Relaxed structures: NbS2IBr

In NbS2IBr, every Nb atom was replaced by V or Ta. Each began in the structure of NbS2IBr, and the atoms and the lattice relaxed within its symmetry.

NbS2IBr (P-1), relaxed in vdW-DF3-opt2 (Quantum ESPRESSO):
{"group": "P-1", "cell": {"a": 6.606, "b": 6.784, "c": 7.607, "alpha": 114.22, "beta": 91.47, "gamma": 118.46}, "sites": [["Br", "2i", 0.4078, 0.2458, 0.7728], ["I", "2i", 0.2054, 0.1747, 0.2524], ["Nb", "2i", 0.13, 0.3815, 0.9988], ["S", "2i", 0.0745, 0.6597, 0.3068], ["S", "2i", 0.2252, 0.6914, 0.871]]}

NbS2IBr (P-1), relaxed in r2SCAN+D3(BJ)-ATM (our DFT code):
{"group": "P-1", "cell": {"a": 6.621, "b": 6.814, "c": 7.732, "alpha": 114.2, "beta": 91.7, "gamma": 118.25}, "sites": [["Br", "2i", 0.4081, 0.2488, 0.7761], ["I", "2i", 0.2041, 0.1731, 0.249], ["Nb", "2i", 0.1295, 0.3822, 0.9992], ["S", "2i", 0.0731, 0.6573, 0.3005], ["S", "2i", 0.2221, 0.6876, 0.8727]]}

NbS2IBr (P-1), relaxed in HSE06+D3 (VASP):
{"group": "P-1", "cell": {"a": 6.577, "b": 6.776, "c": 7.82, "alpha": 113.96, "beta": 91.82, "gamma": 118.28}, "sites": [["Br", "2i", 0.4085, 0.2524, 0.7797], ["I", "2i", 0.2008, 0.17, 0.2432], ["Nb", "2i", 0.1292, 0.3825, 0.9993], ["S", "2i", 0.0728, 0.6554, 0.2938], ["S", "2i", 0.2216, 0.6871, 0.8751]]}

NbS2IBr (P-1), relaxed in rev-vdW-DF2 (CP2K):
{"group": "P-1", "cell": {"a": 6.634, "b": 6.81, "c": 7.611, "alpha": 114.46, "beta": 91.15, "gamma": 118.24}, "sites": [["Br", "2i", 0.4092, 0.2425, 0.7717], ["I", "2i", 0.2073, 0.1766, 0.2548], ["Nb", "2i", 0.1289, 0.3815, 0.9985], ["S", "2i", 0.0711, 0.658, 0.3072], ["S", "2i", 0.2251, 0.6902, 0.8712]]}

VS2IBr (P-1), relaxed in rVV10 (our DFT code):
{"group": "P-1", "cell": {"a": 6.504, "b": 6.718, "c": 7.504, "alpha": 114.84, "beta": 90.61, "gamma": 118.27}, "sites": [["Br", "2i", 0.4053, 0.244, 0.7752], ["I", "2i", 0.2054, 0.1805, 0.251], ["S", "2i", 0.0759, 0.6643, 0.2995], ["S", "2i", 0.2219, 0.6884, 0.8795], ["V", "2i", 0.1279, 0.3855, 0.9986]]}

VS2IBr (P-1), relaxed in vdW-DF3-opt2 (Quantum ESPRESSO):
{"group": "P-1", "cell": {"a": 6.414, "b": 6.616, "c": 7.46, "alpha": 114.38, "beta": 90.75, "gamma": 118.2}, "sites": [["Br", "2i", 0.4071, 0.2482, 0.7781], ["I", "2i", 0.202, 0.1761, 0.247], ["S", "2i", 0.0759, 0.6627, 0.2972], ["S", "2i", 0.2239, 0.6916, 0.8815], ["V", "2i", 0.1285, 0.3847, 0.9986]]}

VS2IBr (P-1), relaxed in r2SCAN+D3(BJ)-ATM (our DFT code):
{"group": "P-1", "cell": {"a": 6.424, "b": 6.643, "c": 7.58, "alpha": 114.54, "beta": 90.88, "gamma": 117.91}, "sites": [["Br", "2i", 0.4071, 0.2493, 0.7806], ["I", "2i", 0.2021, 0.1757, 0.2445], ["S", "2i", 0.074, 0.6609, 0.291], ["S", "2i", 0.2202, 0.6876, 0.8831], ["V", "2i", 0.1286, 0.3858, 0.999]]}

VS2IBr (P-1), relaxed in HSE06+D3 (VASP):
{"group": "P-1", "cell": {"a": 6.38, "b": 6.594, "c": 7.681, "alpha": 114.36, "beta": 91.01, "gamma": 117.86}, "sites": [["Br", "2i", 0.4085, 0.253, 0.7847], ["I", "2i", 0.1978, 0.1715, 0.2376], ["S", "2i", 0.0737, 0.6593, 0.2842], ["S", "2i", 0.22, 0.6865, 0.8857], ["V", "2i", 0.1269, 0.3854, 0.999]]}

VS2IBr (P-1), relaxed in rev-vdW-DF2 (CP2K):
{"group": "P-1", "cell": {"a": 6.447, "b": 6.658, "c": 7.499, "alpha": 114.85, "beta": 90.36, "gamma": 118.02}, "sites": [["Br", "2i", 0.4074, 0.2448, 0.7772], ["I", "2i", 0.2042, 0.1794, 0.2486], ["S", "2i", 0.0721, 0.6621, 0.2966], ["S", "2i", 0.2235, 0.6901, 0.8824], ["V", "2i", 0.1283, 0.3854, 0.9986]]}

TaS2IBr (P-1), relaxed in rVV10 (our DFT code):
{"group": "P-1", "cell": {"a": 6.678, "b": 6.866, "c": 7.661, "alpha": 114.39, "beta": 91.7, "gamma": 118.6}, "sites": [["Br", "2i", 0.4055, 0.2456, 0.7714], ["I", "2i", 0.2065, 0.1784, 0.2551], ["S", "2i", 0.0779, 0.6627, 0.3095], ["S", "2i", 0.2248, 0.6897, 0.8695], ["Ta", "2i", 0.1284, 0.382, 0.9988]]}

TaS2IBr (P-1), relaxed in vdW-DF3-opt2 (Quantum ESPRESSO):
{"group": "P-1", "cell": {"a": 6.588, "b": 6.77, "c": 7.622, "alpha": 113.93, "beta": 91.89, "gamma": 118.44}, "sites": [["Br", "2i", 0.4065, 0.2493, 0.774], ["I", "2i", 0.2042, 0.1744, 0.2516], ["S", "2i", 0.0776, 0.6604, 0.3069], ["S", "2i", 0.2262, 0.6928, 0.8715], ["Ta", "2i", 0.1294, 0.3816, 0.999]]}

TaS2IBr (P-1), relaxed in r2SCAN+D3(BJ)-ATM (our DFT code):
{"group": "P-1", "cell": {"a": 6.597, "b": 6.795, "c": 7.74, "alpha": 113.75, "beta": 92.26, "gamma": 118.26}, "sites": [["Br", "2i", 0.4062, 0.2528, 0.7777], ["I", "2i", 0.2033, 0.1721, 0.2477], ["S", "2i", 0.077, 0.6576, 0.3004], ["S", "2i", 0.2228, 0.6894, 0.8733], ["Ta", "2i", 0.1288, 0.3826, 0.9994]]}

TaS2IBr (P-1), relaxed in HSE06+D3 (VASP):
{"group": "P-1", "cell": {"a": 6.574, "b": 6.778, "c": 7.838, "alpha": 113.37, "beta": 92.57, "gamma": 118.36}, "sites": [["Br", "2i", 0.4059, 0.257, 0.7811], ["I", "2i", 0.2005, 0.1687, 0.2422], ["S", "2i", 0.0777, 0.6551, 0.2939], ["S", "2i", 0.2217, 0.6885, 0.8752], ["Ta", "2i", 0.1287, 0.3825, 0.9995]]}

TaS2IBr (P-1), relaxed in rev-vdW-DF2 (CP2K):
{"group": "P-1", "cell": {"a": 6.604, "b": 6.796, "c": 7.668, "alpha": 114.3, "beta": 91.58, "gamma": 118.2}, "sites": [["Br", "2i", 0.4073, 0.2467, 0.7739], ["I", "2i", 0.2058, 0.1766, 0.2526], ["S", "2i", 0.0748, 0.66, 0.3052], ["S", "2i", 0.2256, 0.6912, 0.8732], ["Ta", "2i", 0.1289, 0.3822, 0.9989]]}

VS2IBr (P-1), held on the lattice of NbS2IBr, relaxed in r2SCAN+D3(BJ) (our DFT code):
{"group": "P-1", "cell": {"a": 6.613, "b": 6.802, "c": 7.669, "alpha": 114.23, "beta": 91.68, "gamma": 118.31}, "sites": [["Br", "2i", 0.4058, 0.2567, 0.7837], ["I", "2i", 0.199, 0.1716, 0.2402], ["S", "2i", 0.0806, 0.6615, 0.2869], ["S", "2i", 0.2122, 0.6824, 0.8848], ["V", "2i", 0.1269, 0.3866, 0.9992]]}

VS2IBr (P-1), held on the lattice of NbS2IBr, relaxed in rVV10 (our DFT code):
{"group": "P-1", "cell": {"a": 6.698, "b": 6.882, "c": 7.642, "alpha": 114.67, "beta": 91.26, "gamma": 118.64}, "sites": [["Br", "2i", 0.4049, 0.2519, 0.779], ["I", "2i", 0.201, 0.1763, 0.2456], ["S", "2i", 0.081, 0.665, 0.2935], ["S", "2i", 0.2142, 0.6832, 0.8823], ["V", "2i", 0.1264, 0.3866, 0.999]]}

VS2IBr (P-1), held on the lattice of NbS2IBr, relaxed in vdW-DF3-opt2 (Quantum ESPRESSO):
{"group": "P-1", "cell": {"a": 6.606, "b": 6.783, "c": 7.608, "alpha": 114.22, "beta": 91.47, "gamma": 118.45}, "sites": [["Br", "2i", 0.4065, 0.2562, 0.7823], ["I", "2i", 0.1979, 0.1716, 0.2411], ["S", "2i", 0.0816, 0.6636, 0.2905], ["S", "2i", 0.2154, 0.6856, 0.8843], ["V", "2i", 0.1273, 0.3859, 0.9991]]}

VS2IBr (P-1), held on the lattice of NbS2IBr, relaxed in r2SCAN+D3(BJ)-ATM (our DFT code):
{"group": "P-1", "cell": {"a": 6.62, "b": 6.814, "c": 7.731, "alpha": 114.18, "beta": 91.72, "gamma": 118.26}, "sites": [["Br", "2i", 0.4062, 0.2579, 0.7852], ["I", "2i", 0.1983, 0.1706, 0.2383], ["S", "2i", 0.0802, 0.6608, 0.2843], ["S", "2i", 0.2119, 0.6822, 0.8859], ["V", "2i", 0.127, 0.3868, 0.9993]]}

VS2IBr (P-1), held on the lattice of NbS2IBr, relaxed in HSE06+D3 (VASP):
{"group": "P-1", "cell": {"a": 6.577, "b": 6.776, "c": 7.821, "alpha": 113.91, "beta": 91.89, "gamma": 118.28}, "sites": [["Br", "2i", 0.4079, 0.2619, 0.7892], ["I", "2i", 0.1946, 0.1657, 0.2316], ["S", "2i", 0.0807, 0.6589, 0.2779], ["S", "2i", 0.2113, 0.6808, 0.8879], ["V", "2i", 0.1252, 0.3867, 0.9993]]}

VS2IBr (P-1), held on the lattice of NbS2IBr, relaxed in rev-vdW-DF2 (CP2K):
{"group": "P-1", "cell": {"a": 6.634, "b": 6.81, "c": 7.611, "alpha": 114.45, "beta": 91.15, "gamma": 118.24}, "sites": [["Br", "2i", 0.4071, 0.2533, 0.7809], ["I", "2i", 0.2001, 0.174, 0.2433], ["S", "2i", 0.0775, 0.6615, 0.2912], ["S", "2i", 0.2155, 0.685, 0.8845], ["V", "2i", 0.1266, 0.3862, 0.9989]]}
